Relaxed structures: NiHI

Films of NiHI with (11-20) faces were cut to different thicknesses. Each has the bulk's composition, and bare surfaces. Indices refer to the conventional cell of the ordered crystal (P63/mmc). The in-plane lattice was held at the bulk's, and all atoms relaxed.

The (11-20) surface of NiHI (P63/mmc), 4.4 Å film, relaxed in PBE (VASP):
12
Lattice="6.4545 0 0 0 7.6276 0 0 0 15.211" pbc="T T F"
I 1.614 1.628 6.052
I 4.841 6 6.052
H 0 3.814 7.1
H 3.227 3.814 7.1
Ni 1.614 3.609 7.512
Ni 4.841 4.019 7.512
Ni 4.841 0.205 7.699
Ni 1.614 7.423 7.699
H 0 0 8.111
H 3.227 0 8.111
I 4.841 2.186 9.159
I 1.614 5.442 9.159

The (11-20) surface of NiHI (P63/mmc), 6.6 Å film, relaxed in PBE (VASP):
18
Lattice="6.4545 0 0 0 7.6276 0 0 0 17.4221" pbc="T T F"
I 1.614 1.224 6.309
I 4.841 6.403 6.309
H 0 3.814 6.697
H 3.227 3.814 6.697
Ni 1.614 3.527 7.129
Ni 4.841 4.101 7.129
H 0 0 8.711
H 3.227 0 8.711
Ni 1.614 0.42 8.711
I 4.841 2.25 8.711
I 1.614 5.378 8.711
Ni 4.841 7.207 8.711
Ni 1.614 3.527 10.293
Ni 4.841 4.101 10.293
H 0 3.814 10.725
H 3.227 3.814 10.725
I 1.614 1.224 11.113
I 4.841 6.403 11.113

The (11-20) surface of NiHI (P63/mmc), 8.8 Å film, relaxed in PBE (VASP):
24
Lattice="6.4545 0 0 0 7.6276 0 0 0 19.6331" pbc="T T F"
I 1.614 1.323 6.152
I 4.841 6.305 6.152
H 0 3.814 6.783
H 3.227 3.814 6.783
Ni 1.614 3.528 7.196
Ni 4.841 4.1 7.196
H 0 0 8.228
H 3.227 0 8.228
Ni 1.614 0.099 8.388
Ni 4.841 7.529 8.388
I 4.841 2.415 8.969
I 1.614 5.213 8.969
I 1.614 1.399 10.664
I 4.841 6.228 10.664
Ni 4.841 3.715 11.245
Ni 1.614 3.913 11.245
H 0 3.814 11.405
H 3.227 3.814 11.405
Ni 4.841 0.286 12.437
Ni 1.614 7.342 12.437
H 0 0 12.851
H 3.227 0 12.851
I 4.841 2.491 13.481
I 1.614 5.137 13.481

The (11-20) surface of NiHI (P63/mmc), 11.1 Å film, relaxed in PBE (VASP):
30
Lattice="6.4545 0 0 0 7.6276 0 0 0 21.8442" pbc="T T F"
I 1.614 1.231 6.246
I 4.841 6.396 6.246
H 0 3.814 6.712
H 3.227 3.814 6.712
Ni 1.614 3.504 7.138
Ni 4.841 4.124 7.138
H 0 0 8.401
H 3.227 0 8.401
Ni 1.614 0.149 8.562
Ni 4.841 7.478 8.562
I 4.841 2.383 8.842
I 1.614 5.245 8.842
I 1.614 1.23 10.922
H 0 3.814 10.922
Ni 1.614 3.791 10.922
H 3.227 3.814 10.922
Ni 4.841 3.836 10.922
I 4.841 6.397 10.922
I 4.841 2.383 13.002
I 1.614 5.245 13.002
Ni 1.614 0.149 13.283
Ni 4.841 7.478 13.283
H 0 0 13.443
H 3.227 0 13.443
Ni 1.614 3.504 14.706
Ni 4.841 4.124 14.706
H 0 3.814 15.132
H 3.227 3.814 15.132
I 1.614 1.231 15.598
I 4.841 6.396 15.598
